Relaxed surfaces of WTa3Nb12Cu16O48 (P2)

Miller indices refer to the conventional cell with roughly a = 11.6 Å, b = 8.6 Å, c = 11.7 Å, beta = 109.6°. A slab's termination, or an adsorbate's site, needn't be the most stable one. Unless it was free, the lattice is the bulk crystal's, which may come from another functional.

A (100) slab (16 Cu, 12 Nb, 48 O, 3 Ta and 1 W atoms, net moment 0.8 μB), relaxed in r2SCAN with the first 38 atoms held:
80
Lattice="8.545 0 0 0 11.7284 0 0 0 27.7618" pbc="T T F"
O 2.87 7.564 11.738
O 5.671 7.572 11.735
Cu 8.522 2.867 12.086
O 8.498 10.516 12.132
Ta 4.242 8.866 12.367
O 2.902 10.295 12.37
O 5.669 10.336 12.358
Ta 1.71 0 12.505
W 6.809 0 12.505
Cu 2.947 5.864 12.505
Cu 5.593 5.864 12.505
O 2.902 1.434 12.641
Ta 4.242 2.863 12.643
O 5.669 1.393 12.653
O 8.498 1.212 12.879
Cu 8.522 8.861 12.925
O 2.87 4.164 13.273
O 5.671 4.156 13.276
O 0.002 7.198 13.583
O 4.293 8.436 14.122
O 7.115 11.43 14.378
O 1.376 11.452 14.441
O 4.266 2.674 14.838
Cu 4.295 6.782 14.824
Nb 0 1.105 15.149
O 1.358 2.474 15.138
O 7.154 2.456 15.107
Cu 1.295 9.772 15.241
Cu 7.221 9.764 15.225
Nb 2.552 3.921 15.279
Nb 5.998 3.922 15.256
Nb 0.004 6.757 15.324
O 7.187 5.346 15.363
O 1.377 5.357 15.357
O 4.273 5.142 15.634
Cu 4.268 1.049 15.67
O 1.402 8.099 16.038
O 7.141 8.093 16.034
Cu 8.295 1.692 8.135
O 8.474 11.561 8.275
O 7.714 3.434 8.773
O 4.259 6.718 9.155
O 1.795 3.779 9.538
O 7.12 6.321 9.544
O 1.408 6.431 9.508
O 7.097 9.215 9.627
O 1.437 9.273 9.581
Nb 0.244 4.743 9.76
Nb 5.965 7.682 9.849
Nb 2.636 7.81 9.847
Nb 8.531 10.614 9.789
Cu 4.198 5.031 10.015
Cu 1.511 2.032 10.059
Cu 7.21 2.127 10.108
O 4.244 8.983 10.178
O 1.363 0.234 10.571
O 7.115 0.281 10.648
O 4.358 3.433 10.923
O 8.459 4.608 11.54
O 4.229 11.036 16.229
O 0.036 0.447 16.817
O 2.867 3.642 17.173
O 5.652 3.665 17.178
O 8.521 6.661 17.608
Cu 3.009 1.808 17.684
Cu 5.813 1.88 17.704
Cu 8.415 10.606 17.758
Nb 6.929 7.806 17.894
Nb 1.694 7.963 17.911
Nb 4.252 5.021 17.977
Nb 4.563 10.883 18.011
O 2.839 6.424 18.143
O 5.708 6.358 18.147
O 6.112 0.132 18.22
O 2.851 9.321 18.218
O 5.703 9.209 18.28
O 8.543 8.926 18.605
O 3.502 0.483 18.996
O 4.258 4.093 19.505
Cu 4.1 2.226 19.656
